Relaxed structures: In0.875Ga0.125As/In0.25Al0.75As0.4375Sb0.5625 on In0.625Al0.375As(001)

Each layer is strained to the substrate's lattice, and an alloy is one quasirandom cell.

A superlattice of the two layers (Al18As35Ga3In27Sb13), relaxed in r2SCAN:
96
Lattice="8.3835 0 0 0 8.3835 0 0 0 36.8517" pbc="T T T"
In 4.207 0.056 0.73
In 0.017 4.247 0.744
Ga 4.189 4.151 0.697
In 8.366 8.331 0.772
As 2.211 4.182 2.202
As 6.185 4.195 2.175
As 2.106 0.007 2.293
As 6.276 8.379 2.314
In 2.108 2.116 3.85
In 6.28 2.131 3.812
In 2.135 6.265 3.809
In 6.252 6.252 3.813
As 0 6.272 5.34
As 4.216 2.098 5.419
As 8.364 2.108 5.402
As 4.194 6.281 5.405
In 4.218 4.203 6.972
In 8.359 4.217 6.954
In 4.218 8.368 6.97
In 8.357 8.355 6.954
As 2.093 4.19 8.473
As 2.102 8.383 8.497
As 6.292 4.288 8.573
As 6.279 8.279 8.596
In 2.119 2.112 10.041
In 6.273 2.106 10.045
In 2.115 6.269 10.042
Ga 6.273 6.266 10.051
As 8.29 6.28 11.472
As 0.006 2.091 11.56
As 4.195 2.191 11.642
As 4.286 6.192 11.555
Ga 4.22 4.21 13.064
In 8.367 4.207 13.076
In 4.201 8.362 13.065
In 8.374 8.356 13.07
As 2.202 4.206 14.512
As 6.286 0 14.623
As 6.189 4.184 14.557
As 2.097 8.367 14.62
In 2.122 2.125 16.139
In 6.272 6.275 16.14
In 6.262 2.099 16.16
In 2.115 6.253 16.152
As -0.001 2.101 17.716
As 4.202 6.287 17.741
As 8.377 6.264 17.709
As 4.192 2.081 17.778
Al 0.003 8.37 19.043
Al 4.264 4.203 19.064
Al 8.305 4.184 19.053
Al 4.19 8.354 19.101
As 2.075 8.313 20.432
As 6.31 8.317 20.405
As 6.287 4.246 20.466
Sb 2.091 4.241 20.565
Al 6.316 6.306 21.837
In 6.269 2.066 21.98
Al 2.056 6.44 22.013
In 2.139 1.943 22.128
Sb 4.25 6.422 23.452
As 4.254 1.946 23.647
Sb 8.31 6.346 23.593
Sb 8.341 2.07 23.823
In 4.215 4.146 25.037
Al 4.322 0.044 25.172
Al 8.349 4.27 25.239
Al 8.222 8.333 25.356
Sb 2.142 8.304 26.68
As 6.204 0.001 26.786
Sb 2.077 4.289 26.781
Sb 6.295 4.19 26.872
Al 6.19 1.958 28.316
Al 6.175 6.424 28.292
In 2.172 2.072 28.421
Al 2.226 6.33 28.407
As 4.243 6.338 29.82
Sb 8.356 6.359 29.825
As 4.326 2.052 29.923
Sb 8.253 2.027 29.959
Al 4.32 4.226 31.164
Al 4.226 8.351 31.306
Al 8.231 4.229 31.371
Al 8.376 8.344 31.566
Sb 2.148 4.256 32.676
As 6.205 4.288 32.752
As 2.191 8.324 32.763
As 6.21 8.297 32.808
Al 6.22 6.275 34.216
Al 2.159 6.37 34.248
In 6.154 2.119 34.294
In 2.25 2.044 34.362
Sb 8.376 6.304 35.729
Sb 8.376 2.084 35.916
Sb 4.197 6.22 35.906
As 4.22 2.186 36.072
